Relaxed structures from a DFT study of In on Si's site next to Pt on Si's site in Si (Fd-3m)

They can include metastable forms, forms that only their symmetry keeps from distorting, and reference structures, such as a clean host or a free molecule. Many lattices were held, and may come from another functional. Learned potentials proposed many of the starting structures, and made any amorphous part.

A supercell with the defect (1 In, 1 Pt and 214 Si atoms, charge +1), relaxed in r2SCAN:
216
Lattice="16.3327 0 0 0 0 16.3327 0 -16.3327 0" pbc="T T T"
In 14.226 -1.99 0.629
Si 6.125 -15.652 0.682
Si 0.721 -15.605 0.68
Si 11.55 -15.632 0.687
Si 3.421 -12.912 0.682
Si 8.833 -12.919 0.68
Si 14.29 -12.925 0.68
Si 0.681 -10.212 0.681
Si 6.121 -10.206 0.679
Si 11.565 -10.212 0.682
Si 3.41 -7.494 0.673
Si 8.827 -7.506 0.683
Si 14.289 -7.501 0.679
Si 0.702 -4.807 0.664
Si 6.127 -4.766 0.681
Si 11.519 -4.807 0.678
Si 3.411 -2.044 0.682
Si 8.84 -2.042 0.681
Si 4.764 -14.29 2.039
Si 10.189 -14.272 2.048
Si 15.651 -14.282 2.04
Si 2.045 -11.567 2.042
Si 7.48 -11.56 2.047
Si 12.928 -11.568 2.043
Si 15.653 -8.854 2.042
Si 4.765 -8.847 2.048
Si 10.21 -8.845 2.039
Si 7.483 -6.128 2.042
Si 12.931 -6.123 2.017
Si 4.769 -3.403 2.042
Si 10.199 -3.401 2.04
Si 2.04 -0.679 2.025
Si 7.484 -0.678 2.043
Si 2.051 -6.138 2.058
Pt 15.767 -3.487 2.125
Si 12.82 -0.572 2.198
Si 3.404 -15.652 3.41
Si 8.841 -15.65 3.407
Si 14.289 -15.601 3.446
Si 0.68 -12.926 3.403
Si 6.122 -12.93 3.404
Si 11.565 -12.924 3.407
Si 3.402 -10.208 3.405
Si 8.848 -10.204 3.404
Si 14.289 -10.211 3.404
Si 0.68 -7.498 3.405
Si 6.125 -7.487 3.405
Si 11.574 -7.483 3.407
Si 3.413 -4.765 3.404
Si 8.843 -4.764 3.403
Si 14.297 -4.769 3.409
Si 0.701 -2.025 3.446
Si 6.127 -2.042 3.404
Si 11.519 -2.04 3.446
Si 2.039 -14.29 4.761
Si 7.482 -14.288 4.766
Si 12.924 -14.256 4.798
Si 4.764 -11.568 4.764
Si 10.205 -11.564 4.766
Si 15.653 -11.566 4.766
Si 2.045 -8.85 4.768
Si 7.487 -8.845 4.764
Si 12.931 -8.847 4.762
Si 4.766 -6.128 4.767
Si 10.21 -6.121 4.76
Si 15.666 -6.128 4.766
Si 2.051 -3.419 4.776
Si 7.483 -3.404 4.767
Si 12.931 -3.378 4.762
Si 4.766 -0.681 4.763
Si 10.173 -0.676 4.799
Si 15.626 -0.668 4.777
Si 6.124 -15.65 6.127
Si 0.69 -15.648 6.132
Si 11.565 -15.65 6.131
Si 3.403 -12.929 6.125
Si 8.846 -12.929 6.126
Si 14.293 -12.91 6.145
Si 0.681 -10.207 6.126
Si 6.126 -10.208 6.125
Si 11.567 -10.206 6.127
Si 3.403 -7.487 6.126
Si 8.848 -7.485 6.124
Si 14.285 -7.486 6.125
Si 0.68 -4.766 6.137
Si 6.125 -4.766 6.125
Si 11.573 -4.768 6.122
Si 3.409 -2.034 6.133
Si 8.827 -2.044 6.145
Si 14.288 -2.04 6.14
Si 4.762 -14.29 7.485
Si 10.205 -14.288 7.491
Si 15.645 -14.288 7.49
Si 2.042 -11.567 7.484
Si 7.485 -11.569 7.487
Si 12.926 -11.559 7.495
Si 4.765 -8.847 7.486
Si 10.206 -8.846 7.485
Si 15.655 -8.842 7.481
Si 2.045 -6.129 7.489
Si 7.487 -6.125 7.484
Si 12.931 -6.124 7.486
Si 4.764 -3.409 7.486
Si 10.21 -3.4 7.484
Si 15.653 -3.403 7.493
Si 2.041 -0.681 7.491
Si 7.477 -0.678 7.496
Si 12.923 -0.676 7.495
Si 3.406 -15.65 8.848
Si 0.686 -12.928 8.847
Si 6.125 -12.93 8.848
Si 3.405 -10.208 8.847
Si 8.847 -10.209 8.847
Si 14.293 -10.201 8.84
Si 0.681 -7.487 8.846
Si 6.126 -7.486 8.847
Si 11.567 -7.488 8.845
Si 3.402 -4.766 8.847
Si 8.848 -4.766 8.842
Si 14.289 -4.765 8.85
Si 6.121 -2.04 8.845
Si 8.846 -15.651 8.851
Si 14.29 -15.651 8.852
Si 11.568 -12.93 8.851
Si 0.681 -2.042 8.851
Si 11.565 -2.043 8.85
Si 2.044 -14.289 10.206
Si 7.486 -14.29 10.21
Si 12.929 -14.29 10.211
Si 4.764 -11.569 10.208
Si 10.205 -11.57 10.209
Si 15.649 -11.56 10.199
Si 12.926 -8.857 10.198
Si 2.042 -8.846 10.206
Si 7.485 -8.848 10.207
Si 4.764 -6.125 10.207
Si 10.205 -6.127 10.203
Si 15.653 -6.128 10.205
Si 2.045 -3.404 10.206
Si 7.48 -3.408 10.199
Si 12.928 -3.404 10.207
Si 4.773 -0.679 10.201
Si 10.207 -0.68 10.211
Si 15.654 -0.678 10.208
Si 14.293 -7.506 11.548
Si 0.683 -15.65 11.566
Si 6.127 -15.652 11.57
Si 11.572 -15.656 11.576
Si 3.404 -12.93 11.569
Si 8.848 -12.933 11.571
Si 14.292 -12.919 11.558
Si 0.686 -10.208 11.567
Si 6.125 -10.209 11.569
Si 11.568 -10.212 11.568
Si 3.403 -7.486 11.568
Si 8.846 -7.487 11.568
Si 0.68 -4.764 11.565
Si 6.122 -4.766 11.569
Si 11.565 -4.768 11.563
Si 3.421 -2.043 11.551
Si 8.833 -2.041 11.558
Si 14.29 -2.042 11.564
Si 4.768 -14.289 12.928
Si 10.21 -14.294 12.933
Si 15.656 -14.272 12.911
Si 2.044 -11.567 12.928
Si 7.486 -11.571 12.929
Si 12.929 -11.572 12.929
Si 10.205 -8.852 12.927
Si 15.646 -8.851 12.927
Si 4.763 -8.846 12.928
Si 12.924 -6.159 12.895
Si 2.039 -6.123 12.928
Si 7.482 -6.127 12.926
Si 4.764 -3.401 12.929
Si 10.189 -3.409 12.911
Si 15.651 -3.401 12.921
Si 2.074 -0.677 12.898
Si 7.486 -0.68 12.931
Si 12.938 -0.686 12.935
Si 14.29 -4.807 14.239
Si 0.721 -2.042 14.244
Si 3.407 -15.65 14.289
Si 8.851 -15.657 14.295
Si 14.304 -15.633 14.272
Si 0.683 -12.927 14.289
Si 6.127 -12.931 14.29
Si 11.572 -12.937 14.295
Si 3.406 -10.209 14.289
Si 8.846 -10.212 14.29
Si 14.29 -10.213 14.29
Si 0.69 -7.493 14.287
Si 6.124 -7.489 14.289
Si 11.565 -7.493 14.289
Si 3.404 -4.771 14.291
Si 8.841 -4.768 14.289
Si 6.125 -2.043 14.291
Si 11.55 -2.049 14.271
Si 12.821 -3.56 15.544
Si 2.074 -14.26 15.648
Si 4.773 -11.562 15.65
Si 15.654 -11.569 15.65
Si 7.478 -8.857 15.65
Si 12.924 -8.856 15.648
Si 10.173 -6.161 15.648
Si 15.627 -6.138 15.64
Si 2.04 -3.387 15.65
Si 7.484 -3.404 15.65
Si 4.767 -0.678 15.649
Si 15.803 -0.58 15.551
Si 7.486 -14.292 15.652
Si 12.938 -14.296 15.658
Si 10.207 -11.572 15.652
Si 2.042 -8.852 15.653
Si 4.766 -6.125 15.653
Si 10.211 -0.687 15.659
